Relaxed point defects in GeO2 (I4/m)

Each is one defect in a periodic cell, named by the atoms that it adds and removes. Nearby atoms may have rearranged, and its site needn't be the most stable one. Unless it was free, the lattice is the bulk crystal's, which may come from another functional.

One interstitial Ag atom (AgGe20O40), relaxed in r2SCAN with the lattice free:
61
Lattice="0 -9.7899 0 9.7899 0 0 -4.8949 4.8949 7.198" pbc="T T T"
O 7.768 -8.263 0.012
O 5.291 -8.191 0.012
Ge 3.417 -8.124 0.011
O 1.499 -7.769 0.012
Ge 8.123 -6.345 0.011
O 1.571 -5.292 0.012
O 8.19 -4.471 0.012
Ge 1.638 -3.418 0.011
O 8.262 -1.994 0.012
O 4.47 -1.572 0.012
Ge 6.344 -1.638 0.011
O 1.993 -1.499 0.012
Ge 6.533 -8.313 1.452
O 3.368 -6.889 1.452
O -0.425 -6.467 1.451
Ge 1.449 -6.533 1.452
O 6.888 -6.394 1.452
O 2.873 -3.368 1.452
O 0.396 -3.296 1.451
Ge 8.312 -3.229 1.452
O 6.393 -2.874 1.452
Ge 3.228 -1.45 1.452
O 6.466 -0.397 1.451
O 3.295 0.424 1.451
O 1.51 -7.761 2.902
Ge -1.662 -6.346 2.882
O 1.572 -5.292 2.893
O -1.601 -4.471 2.893
Ge 1.634 -3.417 2.882
O -1.539 -2.002 2.902
O 4.47 -1.573 2.893
Ge 6.345 -1.634 2.882
O 2.001 -1.511 2.902
O 7.76 1.538 2.902
O 5.291 1.6 2.893
Ge 3.416 1.662 2.882
O -0.443 -6.465 4.331
Ge 1.429 -6.532 4.331
O -2.932 -6.368 4.331
Ag 4.881 -4.881 4.331
O 2.903 -3.395 4.331
O 0.414 -3.297 4.331
Ge -1.458 -3.23 4.331
O 6.367 -2.904 4.331
Ge 3.23 -1.43 4.331
O 6.464 -0.415 4.331
O 3.297 0.442 4.331
Ge 6.531 1.457 4.331
O 3.394 2.931 4.331
O 1.572 -5.292 5.768
O -1.601 -4.471 5.768
Ge 1.634 -3.417 5.779
O -1.539 -2.002 5.76
Ge -3.445 -1.634 5.779
O 4.47 -1.573 5.768
O 2.001 -1.511 5.76
O -2.03 1.538 5.76
O 5.291 1.6 5.768
Ge 3.416 1.662 5.779
O 1.51 2.029 5.76
Ge -1.662 3.444 5.779
